Relaxed structures from a DFT study of interstitial H near the interface of HfO2 on Si(001)

They can include metastable forms and reference structures, such as a clean host or a free molecule. Learned potentials proposed many of the starting structures, and made any amorphous part.

A periodic cell (H9Hf78O180Si208, net moment 1 μB), relaxed in HSE06:
475
Lattice="10.8885 10.8885 0 -10.8885 10.8885 0 -0.3885 -0.5417 31.6355" pbc="T T T"
O 1.332 9.362 0.181
O 1.334 20.25 0.181
O 1.182 4.144 0.305
O 1.18 15.033 0.305
Si -3.253 8.401 0.397
Si 7.637 8.399 0.4
Si 0.162 10.489 0.403
Si -5.521 10.727 0.444
Si 5.37 10.727 0.446
Si 0.163 21.377 0.404
Si 2.401 3.079 0.556
Si 2.398 13.967 0.557
Si -0.023 5.193 0.659
Si 2.391 8.232 0.708
Si -5.057 15.864 0.735
Si 5.829 15.865 0.734
Si -0.025 16.082 0.661
Si 2.392 19.119 0.707
Si -3.446 14.078 0.766
Si 7.44 14.079 0.766
Si 1.232 1.32 1.683
Si -1.562 9.492 1.698
Si 9.329 9.491 1.7
Si 1.229 12.209 1.683
Si -1.588 4.041 1.937
Si 3.971 4.11 1.934
Si -4.201 6.808 1.893
Si 6.692 6.804 1.899
Si -6.961 9.516 1.887
Si 3.928 9.516 1.887
Si -4.356 12.235 1.865
Si 6.533 12.236 1.866
Si -1.588 14.928 1.94
Si 3.969 15 1.933
Si 1.134 6.755 1.974
Si 1.135 17.643 1.975
Si -0.162 2.612 3.149
Si -2.874 10.878 3.122
Si 8.016 10.879 3.122
Si -5.61 8.135 3.234
Si 5.28 8.134 3.233
Si -0.267 8.163 3.205
Si -8.342 10.915 3.183
Si 2.545 10.917 3.182
Si -0.163 13.501 3.153
Si -0.264 19.051 3.208
Si -2.849 5.49 3.292
Si 2.584 5.45 3.276
Si -5.676 13.557 3.295
Si 5.211 13.56 3.293
Si 2.584 16.339 3.277
Si -2.844 16.372 3.302
Si 1.188 4.024 4.529
Si -4.226 9.524 4.529
Si 1.15 9.535 4.516
Si 6.663 9.524 4.527
Si -1.535 12.202 4.546
Si 9.356 12.203 4.544
Si 1.189 14.913 4.531
Si 1.154 20.421 4.52
Si 3.907 6.816 4.624
Si -7.021 12.214 4.634
Si 3.865 12.219 4.631
Si -4.265 14.963 4.576
Si 6.621 14.972 4.567
Si 3.907 17.706 4.625
Si -1.52 6.817 4.652
Si -1.511 17.704 4.659
Si -0.145 5.406 5.915
Si -2.911 8.18 5.949
Si 2.509 8.181 5.913
Si 7.98 8.18 5.947
Si -5.602 10.853 5.92
Si -0.193 10.86 5.927
Si 5.286 10.858 5.911
Si 10.698 10.859 5.925
Si -2.889 13.587 5.907
Si 8.001 13.599 5.891
Si -0.134 16.295 5.927
Si 2.513 19.068 5.922
Si 2.517 2.704 5.956
Si 5.263 5.425 5.951
Si 2.516 13.596 5.958
Si 5.263 16.316 5.953
Si 1.158 1.337 7.288
Si -1.525 4.058 7.261
Si 3.893 4.065 7.307
Si -4.263 6.803 7.288
Si 1.18 6.786 7.279
Si 6.624 6.805 7.283
Si -6.982 9.507 7.272
Si -1.546 9.517 7.313
Si 3.9 9.515 7.26
Si 9.346 9.516 7.309
Si -4.253 12.227 7.282
Si 1.154 12.23 7.289
Si 6.633 12.249 7.258
Si -1.525 14.948 7.263
Si 3.892 14.957 7.31
Si 1.197 17.671 7.301
Si -0.184 2.706 8.645
Si -2.88 5.434 8.606
Si -5.641 8.141 8.643
Si 5.242 8.149 8.627
Si -8.343 10.871 8.618
Si 2.543 10.875 8.614
Si 7.983 10.903 8.637
Si -0.188 13.599 8.649
Si 5.269 13.587 8.645
Si -2.882 16.325 8.603
Si 2.523 5.431 8.652
Si -0.186 8.138 8.651
Si -2.907 10.875 8.674
Si -5.619 13.582 8.65
Si 2.546 16.318 8.687
Si -0.185 19.024 8.656
Si -1.534 1.356 10.007
Si -4.236 4.087 9.962
Si 1.175 4.052 10.02
Si -6.961 6.782 10.035
Si -1.537 6.762 10.008
Si 3.886 6.793 9.988
Si -9.683 9.504 9.981
Si -4.292 9.498 10.012
Si 1.198 9.514 9.975
Si 6.585 9.547 9.959
Si -7.004 12.216 9.998
Si 3.877 12.229 9.992
Si -1.538 12.253 10.015
Si 1.165 14.944 10.032
Si -4.236 14.979 9.961
Si -1.545 17.65 10.01
Si -0.14 -0.011 11.334
Si -2.879 2.756 11.334
Si 5.235 5.397 11.299
Si -2.942 8.095 11.343
Si 7.94 8.166 11.271
Si -0.14 10.891 11.333
Si -2.887 13.65 11.348
Si 2.54 2.681 11.38
Si -5.588 5.397 11.367
Si -0.172 5.415 11.391
Si -8.336 8.156 11.362
Si 2.545 8.164 11.351
Si -5.667 10.857 11.372
Si 5.216 10.871 11.361
Si 2.533 13.573 11.386
Si -0.183 16.308 11.409
Si 6.417 6.943 12.56
Si -1.537 9.495 12.575
Si 9.345 9.488 12.584
Si -4.309 12.311 12.619
Si 6.575 12.321 12.61
Si 3.936 4.032 12.709
Si 1.236 6.772 12.707
Si 3.933 14.921 12.71
Si 1.241 17.654 12.718
Si 1.193 1.325 12.775
Si -1.527 4.061 12.776
Si -4.258 6.728 12.78
Si -7.01 9.488 12.778
Si 3.85 9.521 12.765
Si 1.199 12.21 12.786
Si -1.481 14.897 12.796
H -3.572 16.948 13.547
Si -2.899 10.932 13.802
Si 7.978 10.934 13.793
Si -0.201 8.148 13.941
Si -0.212 19.011 13.951
Si -0.131 2.724 14.148
Si 2.637 5.407 14.072
Si -5.659 8.081 14.112
Si 5.163 8.137 14.119
Si -5.612 13.583 14.119
Si 5.265 13.584 14.117
Si 2.648 16.299 14.089
Si -2.892 5.372 14.187
Si -8.348 10.861 14.181
Si 2.531 10.868 14.181
Si -0.106 13.594 14.18
Si -2.59 15.944 14.547
Si -4.211 9.585 15.133
Si 6.679 9.583 15.131
Si -1.646 1.315 15.28
Si -1.653 12.207 15.299
Si -1.421 6.767 15.39
Si -9.775 9.411 15.403
Si 1.118 9.416 15.408
Si 1.304 4.088 15.493
Si 3.963 12.19 15.543
Si 1.315 14.993 15.522
Si -1.348 17.648 15.495
Si -4.293 4.022 15.579
Si -6.941 6.72 15.605
Si 3.924 6.707 15.6
Si -6.916 12.189 15.551
Si -4.303 14.83 15.671
Si -2.778 8.342 16.421
Si 8.106 8.335 16.427
Si -0.567 10.59 16.547
Si 10.32 10.591 16.546
Si 1.988 7.608 16.623
Si 2.048 18.539 16.642
Si 0.332 5.86 16.696
Si -5.345 10.836 16.746
Si 5.55 10.868 16.731
Si -3.226 13.108 16.819
Si 7.679 13.175 16.753
Si 0.421 16.784 16.772
Si 2.905 2.959 16.87
Si 2.918 13.85 16.878
Si 5.134 5.196 17.101
Si 5.15 16.085 17.089
O -1.712 9.479 17.19
O 9.161 9.491 17.185
O -3.905 7.656 17.323
O 6.967 7.66 17.321
O 6.634 11.994 17.289
O -4.237 11.901 17.366
O 4.011 4.022 17.549
O 4.04 14.901 17.547
H -2.518 2.827 17.947
O -5.915 9.86 17.95
O -0.297 0.405 18.01
H 2.197 8.036 18.024
H -8.609 8.145 18.015
O 4.998 9.904 17.954
O -0.295 11.295 18.011
H -2.514 13.663 17.993
O -0.03 5.411 18.202
O 2.334 2.304 18.25
O 2.352 13.204 18.268
O 0.055 16.33 18.274
O -5.154 5.752 18.515
O 5.717 5.759 18.521
Hf -4.912 7.99 19.03
Hf 5.975 7.995 19.035
Hf -1.66 10.223 19.3
Hf 9.227 10.225 19.301
Hf 0.998 1.391 19.449
O -3.169 8.971 19.409
O 7.724 8.966 19.407
Hf 0.998 12.284 19.45
O -9.214 10.295 19.543
O 1.68 10.298 19.535
O -6.976 7.883 19.587
O 3.909 7.895 19.575
Hf -7.209 9.993 19.709
Hf 3.682 10.003 19.705
O -0.312 2.832 19.778
O -0.314 13.722 19.78
O -2.305 6.141 19.857
O -2.797 11.772 19.899
O 8.083 11.774 19.884
O -6.555 11.945 19.939
O 4.332 11.951 19.948
O -2.303 17.022 19.853
Hf -0.771 4.851 19.954
O -4.914 13.896 20.047
Hf -0.763 15.74 19.979
O 5.972 13.896 20.051
Hf -6.942 14.055 20.227
Hf 3.943 14.058 20.222
O -0.778 8.746 20.305
O -0.777 19.635 20.307
O 2.49 4.562 20.49
Hf -4.055 4.95 20.455
O 2.488 15.45 20.499
Hf -4.051 15.834 20.459
O -2.378 3.769 20.645
O -5.397 9.724 20.617
O 5.495 9.726 20.616
O -4.366 7.113 20.735
O 6.524 7.112 20.734
O -2.377 14.656 20.665
O -0.4 0.376 20.768
O -0.393 11.264 20.768
Hf -4.639 11.773 20.782
Hf 6.248 11.783 20.78
O 4.821 5.055 21.061
Hf 3.341 6.617 21.137
O -8.794 12.867 21.054
O 2.092 12.865 21.058
O 4.819 15.944 21.058
Hf 3.339 17.503 21.144
Hf -2.507 7.844 21.168
Hf -2.504 18.731 21.168
Hf -1.674 2.005 21.372
Hf -1.675 12.888 21.382
O 0.343 5.276 21.536
Hf -10.033 9.578 21.474
Hf 0.857 9.58 21.471
O 1.521 7.645 21.576
O -7.943 10.069 21.632
O 2.947 10.072 21.628
O 0.35 16.161 21.557
O 1.52 18.534 21.582
O -3.272 9.891 21.892
O 7.624 9.886 21.889
O -3.572 12.812 22.196
O 7.321 12.816 22.191
O -6.844 13.77 22.249
O 4.04 13.774 22.249
Hf 1.66 3.813 22.282
O -6.463 7.667 22.331
O 4.427 7.67 22.323
Hf 1.669 14.697 22.293
O -1.747 6.357 22.423
O -1.744 17.244 22.422
O -3.983 4.94 22.5
O -3.984 15.826 22.504
O -0.221 2.82 22.552
O -5.649 11.353 22.645
O 5.244 11.357 22.644
O -0.214 13.706 22.556
Hf -7.696 11.752 22.742
Hf 3.197 11.754 22.739
O -0.698 8.74 22.848
Hf -5.188 9.111 22.759
Hf 5.704 9.112 22.755
O 3.039 5.443 22.932
O 3.043 16.329 22.941
O -0.695 19.628 22.854
Hf 0.161 6.769 22.996
Hf 0.165 17.658 23.006
O -3.469 7.963 23.243
O 7.421 7.962 23.243
Hf -5.872 15.425 23.229
Hf 5.02 15.424 23.229
O -9.804 10.65 23.258
O 1.085 10.645 23.26
O -1.645 11.648 23.393
O 9.239 11.65 23.397
O 2.038 2.26 23.67
Hf -2.268 9.756 23.714
Hf 8.623 9.755 23.715
O 2.043 13.143 23.679
Hf -3.044 6.011 24.023
Hf -3.044 16.899 24.024
Hf 0.213 1.482 24.086
O 0.87 5.05 24.058
Hf -4.118 12.378 24.104
Hf 0.215 12.368 24.089
Hf 6.779 12.378 24.1
O 0.874 15.937 24.069
O 1.637 7.734 24.345
O -4.209 10.357 24.428
O 6.681 10.357 24.425
O -4.926 14.132 24.415
O 5.974 14.132 24.407
O 1.639 18.621 24.352
O -5.143 5.992 24.521
O 5.745 5.993 24.52
O -7.578 10.633 24.492
O 3.315 10.632 24.488
O -0.948 6.653 24.841
O -5.906 8.588 24.761
O 4.984 8.588 24.758
O -0.949 17.541 24.844
Hf 2.617 6.002 24.947
Hf 2.621 16.887 24.955
O 3.671 4.257 25.086
O 3.675 15.141 25.093
O -2.333 4.421 25.224
O -2.333 15.309 25.226
Hf -9.223 9.584 25.265
Hf 1.668 9.585 25.26
O 0.256 2.861 25.541
O 0.254 13.748 25.544
O -5.758 12.218 25.604
O 5.135 12.221 25.601
O -2.021 9.613 25.703
O 8.866 9.612 25.705
Hf -0.364 4.805 25.77
O -3.225 7.047 25.845
O -10.149 11.296 25.79
O 0.744 11.295 25.792
O -2.898 12.404 25.765
O 7.992 12.403 25.767
Hf -0.363 15.693 25.775
O -3.226 17.934 25.845
Hf -6.097 10.269 25.898
Hf 4.795 10.271 25.894
Hf -5.199 7.254 26.106
Hf 5.688 7.254 26.105
Hf -6.491 13.894 26.393
Hf 4.395 13.888 26.401
O 1.421 5.665 26.546
O -7.219 6.835 26.493
O 3.667 6.835 26.488
Hf -1.463 7.774 26.569
O 1.423 16.553 26.554
Hf -1.465 18.663 26.572
O 0.356 8.721 26.727
O 0.353 19.611 26.73
O -7.826 9.495 26.784
O 3.066 9.495 26.781
Hf -3.072 3.286 26.862
O -4.934 4.174 26.909
Hf -3.072 14.175 26.864
O -4.934 15.065 26.909
O -4.654 9.189 27.054
O 6.234 9.19 27.052
O 2.531 2.696 27.343
Hf -2.858 10.752 27.314
Hf 8.031 10.753 27.315
O 2.528 13.584 27.347
Hf 0.501 1.829 27.359
O -1.093 3.39 27.361
Hf 0.5 12.717 27.361
O -1.093 14.279 27.364
O -0.977 5.994 27.512
O -0.978 16.883 27.516
O -1.047 0.497 27.862
O -6.372 11.197 27.948
O 4.517 11.201 27.946
O -1.047 11.385 27.862
O -3.762 12.583 28.031
O 7.127 12.584 28.032
O -4.764 6.728 28.123
Hf 2.348 6.66 28.118
O 6.124 6.728 28.123
Hf 2.351 17.55 28.124
O -1.967 8.905 28.21
O 8.919 8.905 28.214
O -9.439 11.108 28.551
O 1.45 11.107 28.552
O -3.048 4.323 28.743
O 3.692 5.28 28.678
Hf -0.054 9.725 28.691
O -3.05 15.211 28.745
O 3.692 16.168 28.682
Hf -0.055 20.614 28.692
Hf -7.754 9.93 28.801
Hf 3.135 9.929 28.795
O -6.138 13.83 28.778
O 4.749 13.829 28.777
Hf -5.021 4.879 28.891
Hf -5.022 15.768 28.893
Hf -0.776 4.628 29.024
O -9.233 8.46 28.99
O 1.658 8.459 28.987
Hf -0.776 15.517 29.027
O 0.552 2.979 29.085
O 0.551 13.868 29.088
Hf 2.526 3.615 29.161
O 1.223 5.362 29.185
Hf -4.522 8.479 29.181
Hf 6.369 8.479 29.181
O -3.935 10.436 29.185
O 6.954 10.437 29.184
Hf 2.523 14.505 29.164
O 1.223 16.251 29.19
O -6.5 8.451 29.256
O 4.393 8.456 29.259
Hf -5.231 12.045 29.278
Hf 5.657 12.045 29.279
O -3.403 7.38 30.508
O 7.485 7.379 30.511
O -0.661 10.243 30.519
O 10.228 10.245 30.521
O -6.432 10.877 30.664
O 4.461 10.879 30.666
O -5.51 4.848 30.808
O -8.115 13.334 30.762
O 2.772 13.333 30.763
O -5.511 15.738 30.811
O -1.101 5.114 30.917
H -3.621 13.196 30.924
H 7.264 13.197 30.923
O -1.104 16.003 30.92
H 2.654 7.014 31.189
H 2.654 17.901 31.188
O -4.795 9.038 31.608
O 6.095 9.037 31.613

A periodic cell (H9Hf78O180Si208, charge -1), relaxed in HSE06:
475
Lattice="10.8885 10.8885 0 -10.8885 10.8885 0 -0.3885 -0.5417 31.6355" pbc="T T T"
O 1.343 9.35 0.181
O 1.345 20.24 0.18
O 1.192 4.134 0.304
O 1.191 15.022 0.303
Si -3.243 8.39 0.399
Si 7.644 8.388 0.397
Si 0.173 10.477 0.407
Si 5.377 10.717 0.447
Si 0.174 21.366 0.406
Si -5.508 10.721 0.452
Si 2.41 3.068 0.558
Si 2.41 13.955 0.557
Si -0.013 5.182 0.664
Si 2.401 8.22 0.71
Si -5.047 15.853 0.738
Si 5.841 15.855 0.736
Si -0.014 16.07 0.664
Si 2.403 19.11 0.71
Si -3.437 14.066 0.771
Si 7.453 14.068 0.765
Si 1.242 1.308 1.689
Si -1.55 9.479 1.703
Si 9.338 9.478 1.7
Si 1.242 12.196 1.689
Si -1.576 4.027 1.942
Si 3.982 4.096 1.938
Si -4.185 6.794 1.901
Si 6.704 6.793 1.902
Si -6.949 9.504 1.892
Si 3.939 9.503 1.891
Si -4.343 12.224 1.874
Si 6.546 12.223 1.863
Si -1.576 14.915 1.944
Si 3.982 14.985 1.934
Si 1.147 6.742 1.978
Si 1.147 17.631 1.976
Si -2.861 10.864 3.13
Si 8.026 10.866 3.123
Si -0.151 2.6 3.158
Si -5.597 8.121 3.24
Si -0.253 8.149 3.212
Si 5.291 8.12 3.239
Si -8.33 10.903 3.19
Si 2.557 10.901 3.189
Si -0.151 13.487 3.158
Si -0.253 19.038 3.209
Si 2.596 5.437 3.282
Si -2.832 5.471 3.305
Si -5.665 13.545 3.303
Si 5.225 13.543 3.293
Si 2.596 16.325 3.279
Si -2.833 16.359 3.307
Si 1.203 4.01 4.539
Si -4.213 9.509 4.537
Si 1.165 9.517 4.527
Si 6.676 9.512 4.532
Si 9.365 12.187 4.549
Si 1.202 14.9 4.536
Si 1.164 20.406 4.525
Si 3.922 6.8 4.633
Si -7.009 12.201 4.644
Si -1.521 12.188 4.554
Si 3.883 12.202 4.636
Si -4.252 14.95 4.585
Si 6.636 14.946 4.576
Si 3.919 17.689 4.629
Si -1.498 6.801 4.665
Si -1.499 17.691 4.663
Si -0.12 5.393 5.935
Si 2.525 8.162 5.928
Si -5.589 10.838 5.929
Si -0.18 10.843 5.935
Si 5.299 10.839 5.925
Si 10.707 10.845 5.931
Si -2.876 13.571 5.916
Si 8.012 13.573 5.911
Si -0.123 16.28 5.933
Si 2.525 19.053 5.926
Si 2.531 2.692 5.969
Si 5.277 5.41 5.964
Si -2.894 8.164 5.956
Si 7.992 8.167 5.952
Si 2.534 13.58 5.959
Si 5.277 16.294 5.953
Si 1.168 1.32 7.293
Si -1.512 4.044 7.271
Si 3.916 4.042 7.324
Si -4.251 6.782 7.286
Si 1.215 6.763 7.313
Si 6.643 6.791 7.292
Si -6.976 9.496 7.278
Si -1.532 9.5 7.325
Si 3.918 9.494 7.277
Si 9.358 9.499 7.319
Si -4.242 12.214 7.293
Si 1.174 12.214 7.288
Si 6.648 12.214 7.289
Si -1.515 14.937 7.271
Si 3.907 14.939 7.316
Si 1.209 17.657 7.307
Si -2.867 5.423 8.615
Si -5.629 8.12 8.635
Si 5.259 8.125 8.647
Si -8.327 10.869 8.626
Si 2.554 10.856 8.622
Si -0.169 13.58 8.642
Si -2.878 16.306 8.617
Si -0.169 2.694 8.65
Si 2.568 5.409 8.695
Si -0.169 8.12 8.665
Si -2.896 10.857 8.686
Si 7.995 10.859 8.679
Si -5.601 13.563 8.674
Si 5.282 13.569 8.659
Si 2.561 16.303 8.689
Si -0.173 19.012 8.665
Si -1.521 1.347 10.014
Si 1.189 4.03 10.038
Si -4.226 4.078 9.972
Si -1.525 6.747 10.024
Si -6.953 6.773 10.036
Si 3.946 6.767 10.046
Si -9.671 9.499 9.979
Si -4.281 9.457 10.01
Si 1.217 9.492 9.991
Si 6.604 9.485 10.016
Si -6.981 12.198 10.022
Si -1.503 12.229 10.011
Si 3.89 12.205 10.003
Si 1.179 14.928 10.029
Si -4.219 14.955 9.985
Si -1.533 17.636 10.014
Si -0.126 -0.014 11.335
Si -2.868 2.748 11.344
Si -0.134 10.86 11.34
Si -2.812 13.648 11.33
Si 2.556 2.664 11.395
Si -5.581 5.394 11.375
Si -0.156 5.402 11.4
Si 5.313 5.382 11.381
Si -8.333 8.144 11.363
Si -2.926 8.085 11.358
Si 2.564 8.139 11.363
Si 7.949 8.081 11.354
Si -5.673 10.78 11.36
Si 5.227 10.845 11.376
Si 2.541 13.557 11.386
Si -0.165 16.297 11.402
H -5.511 13.455 11.53
Si -4.491 12.487 12.439
Si -1.57 9.522 12.604
Si 9.357 9.486 12.573
Si 6.582 12.31 12.615
Si 3.961 4.003 12.717
Si 1.241 6.765 12.723
Si 3.936 14.912 12.708
Si 1.241 17.651 12.712
Si 1.197 1.321 12.786
Si -1.517 4.057 12.788
Si -4.259 6.73 12.794
Si 6.625 6.725 12.797
Si -7.01 9.459 12.784
Si 3.88 9.479 12.783
Si 1.189 12.206 12.781
Si -1.505 14.946 12.791
Si -2.997 11.027 13.689
Si 7.988 10.924 13.795
Si -0.211 8.155 13.925
Si -0.197 19.032 13.944
Si 2.648 5.401 14.071
Si -5.659 8.084 14.139
Si 5.218 8.077 14.134
Si 5.269 13.578 14.118
Si 2.645 16.29 14.081
Si -0.121 2.723 14.164
Si -2.888 5.372 14.192
Si -8.337 10.858 14.185
Si 2.535 10.853 14.181
Si -5.63 13.596 14.185
Si -0.131 13.6 14.167
Si -2.895 16.249 14.197
Si -4.205 9.636 15.1
Si 6.676 9.59 15.139
Si -1.686 12.19 15.243
Si -1.646 1.315 15.283
Si -1.427 6.785 15.388
Si -9.767 9.417 15.41
Si 1.098 9.42 15.405
Si -1.423 17.653 15.39
Si 1.306 4.106 15.506
Si 3.959 12.188 15.543
Si 1.306 14.974 15.502
Si -4.294 4.023 15.58
Si -6.962 6.712 15.614
Si 3.909 6.717 15.618
Si -6.936 12.194 15.58
Si -4.293 14.917 15.62
Si 8.113 8.345 16.419
Si -2.795 8.372 16.394
Si -0.59 10.613 16.527
Si 10.325 10.594 16.545
Si 1.974 7.623 16.631
Si 1.985 18.497 16.628
Si 0.322 5.875 16.699
Si -5.333 10.872 16.736
Si 5.55 10.874 16.733
Si 0.331 16.75 16.696
Si -3.201 13.169 16.761
Si 7.678 13.176 16.754
Si 2.905 2.976 16.891
Si 2.912 13.851 16.873
Si 5.139 5.211 17.101
Si 5.141 16.084 17.087
O -1.73 9.5 17.184
O 9.175 9.488 17.192
O -3.911 7.675 17.308
O 6.987 7.663 17.329
O -4.248 11.991 17.312
O 6.632 11.999 17.3
O 4.029 4.025 17.573
O 4.035 14.897 17.559
H -2.515 2.828 17.947
O -0.296 0.416 18.01
H 2.171 8.063 18.031
O -5.875 9.896 17.964
O 5.003 9.906 17.958
O -0.306 11.309 18
H -2.486 13.688 17.952
H 2.185 18.923 18.031
O -0.041 5.423 18.209
O -0.035 16.308 18.206
O 2.348 2.349 18.298
O 2.344 13.208 18.264
O -5.153 5.757 18.51
O 5.723 5.772 18.53
Hf -4.912 8.004 19.01
Hf 5.975 8.003 19.025
Hf -1.668 10.231 19.287
Hf 9.224 10.232 19.296
Hf 0.992 1.399 19.448
O -3.174 8.978 19.408
O 7.718 8.98 19.412
Hf 0.988 12.286 19.436
O -9.211 10.305 19.537
O 1.673 10.305 19.533
O -6.978 7.901 19.573
O 3.907 7.904 19.575
Hf -7.205 10.007 19.703
Hf 3.678 10.008 19.7
O -0.319 2.839 19.782
O -0.317 13.73 19.78
O -2.311 6.148 19.858
O -2.81 11.778 19.89
O 8.08 11.78 19.888
O -6.567 11.961 19.943
O 4.325 11.96 19.942
O -2.313 17.039 19.858
Hf -0.776 4.859 19.954
O 5.965 13.904 20.049
Hf -0.778 15.748 19.951
O -4.929 13.907 20.05
Hf -6.962 14.068 20.195
Hf 3.933 14.066 20.202
O -0.786 8.757 20.303
O -0.78 19.643 20.304
Hf -4.062 4.961 20.445
Hf -4.065 15.851 20.447
O 2.477 4.576 20.49
O 2.481 15.462 20.483
O -2.387 3.777 20.642
O -5.403 9.745 20.627
O 5.486 9.741 20.621
O -2.389 14.665 20.637
O -4.375 7.125 20.725
O 6.516 7.13 20.738
O -0.403 0.382 20.769
O -0.403 11.273 20.762
Hf -4.65 11.801 20.776
Hf 6.24 11.796 20.777
O 2.083 12.875 21.048
O 4.812 15.956 21.049
O 2.079 1.984 21.06
O 4.809 5.07 21.052
Hf 3.335 6.629 21.133
Hf 3.34 17.516 21.132
Hf -2.517 7.852 21.163
Hf -2.511 18.741 21.168
Hf -1.679 2.014 21.37
Hf -1.68 12.902 21.366
O 0.336 5.281 21.54
Hf -10.035 9.586 21.469
Hf 0.849 9.588 21.466
O 0.337 16.17 21.535
O 1.512 7.654 21.574
O -7.946 10.082 21.628
O 2.939 10.082 21.624
O 1.516 18.541 21.575
O -3.273 9.892 21.894
O 7.617 9.893 21.893
O -3.571 12.828 22.19
O 7.317 12.826 22.19
O -6.865 13.79 22.235
O 4.03 13.785 22.235
Hf 1.659 3.819 22.281
O -6.468 7.678 22.324
O 4.416 7.681 22.324
Hf 1.657 14.706 22.273
O -1.753 6.367 22.424
O -1.752 17.25 22.424
O -3.993 4.949 22.495
O -3.993 15.836 22.496
O -0.226 2.826 22.555
O -5.649 11.379 22.646
O 5.238 11.372 22.644
O -0.227 13.715 22.551
Hf -7.697 11.769 22.732
Hf 3.19 11.766 22.73
Hf -5.191 9.123 22.752
Hf 5.699 9.12 22.75
O -0.704 19.633 22.848
O 3.033 5.454 22.931
O -0.7 8.748 22.852
O 3.034 16.338 22.928
Hf 0.156 6.776 22.995
Hf 0.157 17.662 22.994
O -3.478 7.966 23.243
O 7.414 7.967 23.246
Hf -5.881 15.431 23.216
Hf 5.01 15.43 23.217
O -9.812 10.649 23.261
O 1.079 10.654 23.256
O -1.655 11.654 23.397
O 9.233 11.655 23.4
O 2.035 2.265 23.674
Hf -2.271 9.76 23.712
Hf 8.618 9.76 23.714
O 2.034 13.155 23.666
Hf -3.052 6.016 24.02
Hf -3.052 16.903 24.02
Hf 0.209 1.487 24.084
O 0.866 5.056 24.06
Hf -4.116 12.385 24.096
Hf 0.209 12.376 24.08
Hf 6.773 12.383 24.098
O 0.866 15.943 24.057
O 1.634 7.741 24.345
O 1.634 18.628 24.344
O -4.218 10.364 24.424
O 6.673 10.364 24.424
O -4.937 14.133 24.4
O 5.954 14.133 24.401
O -5.151 5.995 24.518
O 5.738 5.995 24.518
O -7.577 10.643 24.486
O 3.31 10.643 24.485
O -0.953 6.657 24.841
O -5.911 8.592 24.759
O 4.978 8.592 24.758
O -0.952 17.545 24.841
Hf 2.613 6.007 24.946
Hf 2.614 16.893 24.943
O 3.664 4.262 25.084
O 3.665 15.148 25.083
O -2.338 4.424 25.225
O -2.339 15.311 25.223
Hf -9.223 9.592 25.255
Hf 1.664 9.593 25.254
O 0.25 2.865 25.541
O 0.252 13.753 25.539
O -5.754 12.225 25.61
O 5.135 12.225 25.608
O -2.032 9.615 25.704
O 8.858 9.615 25.705
Hf -0.369 4.81 25.77
O -3.23 7.048 25.844
O -10.149 11.301 25.789
O 0.737 11.302 25.786
O -2.903 12.408 25.767
O 7.985 12.407 25.769
Hf -0.369 15.698 25.768
O -3.23 17.935 25.845
Hf -6.097 10.275 25.892
Hf 4.791 10.274 25.891
Hf -5.204 7.258 26.103
Hf 5.685 7.258 26.104
Hf -6.495 13.899 26.389
Hf 4.393 13.898 26.39
O 1.418 5.67 26.548
O -7.225 6.835 26.488
O 3.665 6.836 26.49
O 1.418 16.555 26.545
Hf -1.468 7.778 26.567
Hf -1.467 18.665 26.567
O 0.349 8.729 26.722
O 0.35 19.616 26.722
O -7.827 9.498 26.778
O 3.061 9.499 26.777
Hf -3.073 3.288 26.866
O -4.935 4.175 26.907
Hf -3.073 14.176 26.865
O -4.935 15.065 26.907
O -4.658 9.191 27.053
O 6.23 9.191 27.053
O 2.528 2.698 27.343
Hf -2.861 10.754 27.315
Hf 8.027 10.754 27.317
O 2.528 13.586 27.342
Hf 0.499 1.831 27.357
O -1.094 3.393 27.363
Hf 0.498 12.719 27.355
O -1.094 14.281 27.361
O -0.981 5.998 27.514
O -0.98 16.885 27.513
O -1.049 0.499 27.862
O 4.516 11.198 27.949
O -1.049 11.387 27.861
O -6.373 11.198 27.95
O -3.76 12.585 28.037
O 7.129 12.585 28.039
O -4.769 6.729 28.123
Hf 2.349 6.659 28.119
O 6.121 6.728 28.123
Hf 2.346 17.545 28.116
O -1.97 8.907 28.212
O 8.919 8.906 28.212
O -9.439 11.108 28.549
O 1.449 11.108 28.547
O -3.051 4.325 28.744
O 3.692 5.278 28.681
Hf -0.056 9.726 28.688
O -3.049 15.213 28.744
O 3.69 16.166 28.679
Hf -0.056 20.614 28.688
Hf -7.755 9.927 28.792
Hf 3.133 9.929 28.792
O -6.139 13.83 28.776
O 4.749 13.83 28.777
Hf -5.024 4.879 28.893
Hf -5.023 15.767 28.894
Hf -0.775 4.63 29.026
O -9.233 8.456 28.98
O 1.654 8.458 28.981
Hf -0.777 15.517 29.025
O 0.552 2.978 29.086
O 0.551 13.865 29.085
Hf 2.525 3.613 29.163
O 1.223 5.361 29.186
Hf -4.52 8.478 29.184
Hf 6.366 8.477 29.184
O -3.936 10.436 29.184
O 6.952 10.435 29.185
Hf 2.524 14.5 29.162
O 1.222 16.248 29.184
O -6.498 8.456 29.26
O 4.387 8.451 29.255
Hf -5.233 12.045 29.282
Hf 5.656 12.045 29.281
O -3.4 7.372 30.507
O 7.488 7.369 30.505
O -0.651 10.235 30.523
O 10.238 10.235 30.522
O -6.417 10.878 30.673
O 4.465 10.872 30.668
O -5.506 4.845 30.811
O -8.111 13.326 30.759
O 2.776 13.323 30.758
O -5.504 15.729 30.812
O -1.095 5.105 30.922
H -3.615 13.183 30.927
H 7.274 13.189 30.921
O -1.095 15.991 30.921
H 2.661 7.004 31.188
H 2.664 17.894 31.188
O -4.786 9.029 31.609
O 6.099 9.024 31.604
